Relaxed structures: GaAs/In0.625Al0.0625Ga0.3125As0.625P0.375 on In0.625Al0.0625Ga0.3125As0.625P0.375(001)

Each layer is strained to the substrate's lattice, and an alloy is one quasirandom cell.

Bulk GaAs, strained in its (001) plane (GaAs), relaxed in r2SCAN+rVV10:
{"group": "I-4m2", "cell": {"a": 4.134, "c": 5.473}, "sites": [["As", "2d", 0, 0.5, 0.75], ["Ga", "2a", 0, 0, 0]]}

Bulk In0.625Al0.0625Ga0.3125As0.625P0.375, strained in its (001) plane (1 Al, 10 As, 5 Ga, 10 In and 6 P atoms), relaxed in r2SCAN+rVV10:
32
Lattice="8.2689 0 0 0 8.2689 0 0 0 11.6805" pbc="T T T"
Ga 4.179 4.171 0.711
In 8.237 4.211 0.765
In 4.171 8.234 0.781
In 8.235 8.174 0.834
As 2.182 4.251 2.144
P 2.074 8.143 2.249
As 6.097 4.146 2.255
P 6.197 8.254 2.355
Ga 6.195 2.047 3.602
In 2.06 2.054 3.59
Ga 2.127 6.212 3.619
Ga 6.145 6.219 3.634
P 4.134 6.214 4.918
As 4.234 2.051 5.03
As -0.001 6.122 4.97
As 8.158 2.157 5.082
In 4.167 4.214 6.473
Ga 8.222 4.18 6.498
In 4.172 8.183 6.5
In 8.225 8.237 6.546
As 1.977 4.151 7.901
As 6.281 4.263 8.025
As 2.092 8.262 8.035
As 6.169 8.148 8.157
In 2.126 2.113 9.531
In 6.156 2.106 9.527
In 2.073 6.166 9.566
Al 6.199 6.169 9.583
P 8.161 6.211 10.908
As 0.007 2.043 11.031
P 4.245 6.101 10.975
P 4.142 2.168 11.092

A superlattice of the two layers (1 Al, 39 As, 33 Ga, 14 In and 9 P atoms), relaxed in r2SCAN:
96
Lattice="8.2689 0 0 0 8.2689 0 0 0 33.9404" pbc="T T T"
Ga 4.146 4.194 0.629
Ga 8.252 4.155 0.631
Ga 8.254 8.248 0.637
Ga 4.145 8.211 0.654
As 2.066 4.143 1.99
As 6.198 4.161 2.021
As 6.203 8.242 2.031
As 2.062 8.26 2.002
Ga 2.071 2.07 3.365
Ga 6.196 2.069 3.369
Ga 2.062 6.199 3.382
Ga 6.205 6.199 3.417
As 0 2.069 4.741
As 4.133 2.069 4.75
As 0.007 6.199 4.77
As 4.126 6.2 4.765
Ga 0.002 0.005 6.126
Ga 4.132 0.002 6.13
Ga 0.002 4.129 6.13
Ga 4.132 4.132 6.134
As 2.065 0.003 7.502
As 6.204 0.001 7.498
As 2.064 4.131 7.506
As 6.205 4.133 7.502
Ga 2.065 2.066 8.875
Ga 6.205 2.066 8.874
Ga 2.065 6.203 8.875
Ga 6.205 6.203 8.874
As 4.134 2.068 10.235
As 4.135 6.2 10.242
As 0.002 2.063 10.254
As 0.001 6.206 10.257
Ga 0.003 0.003 11.642
Ga 4.134 0.004 11.605
Ga 0.002 4.132 11.623
Ga 4.134 4.129 11.612
As 2.092 0.004 13.003
As 6.18 0.009 12.993
As 2.074 4.129 12.993
As 6.197 4.124 12.984
Ga 6.181 6.197 14.338
Ga 2.085 2.07 14.386
Ga 6.187 2.07 14.384
Ga 2.096 6.197 14.365
As 8.257 6.223 15.65
As 0.001 2.039 15.712
As 4.137 2.132 15.797
As 4.156 6.138 15.762
Ga 4.154 4.15 17.216
In 8.25 4.16 17.219
In 8.251 8.233 17.31
In 4.153 8.254 17.334
As 6.107 4.139 18.726
As 2.164 4.224 18.654
P 2.054 8.168 18.782
P 6.216 8.267 18.852
In 2.057 2.058 20.142
Ga 6.199 2.054 20.11
Ga 2.115 6.208 20.115
Ga 6.157 6.218 20.119
P 4.138 6.212 21.407
As 8.265 6.118 21.482
As 4.246 2.053 21.553
As 8.148 2.16 21.613
In 4.171 4.223 22.989
Ga 8.22 4.183 23.021
In 4.175 8.175 23.013
In 8.223 8.231 23.066
As 1.978 4.154 24.421
As 6.283 4.268 24.549
As 2.093 8.262 24.557
As 6.17 8.145 24.682
In 2.122 2.116 26.059
In 6.162 2.109 26.053
In 2.069 6.165 26.094
Al 6.204 6.168 26.111
P 8.158 6.208 27.449
P 4.248 6.093 27.493
As 0.006 2.047 27.578
P 4.144 2.178 27.615
Ga 4.183 4.176 28.931
In 8.232 4.216 29.005
In 4.173 8.232 28.96
In 8.228 8.17 29.063
As 2.191 4.266 30.372
P 2.098 8.131 30.44
As 6.086 4.148 30.504
P 6.166 8.25 30.566
In 2.089 2.039 31.767
Ga 6.165 2.027 31.833
Ga 2.158 6.231 31.855
Ga 6.118 6.237 31.88
As 8.185 2.066 33.236
As 0.006 6.201 33.167
P 4.133 6.218 33.242
As 4.207 2.054 33.297
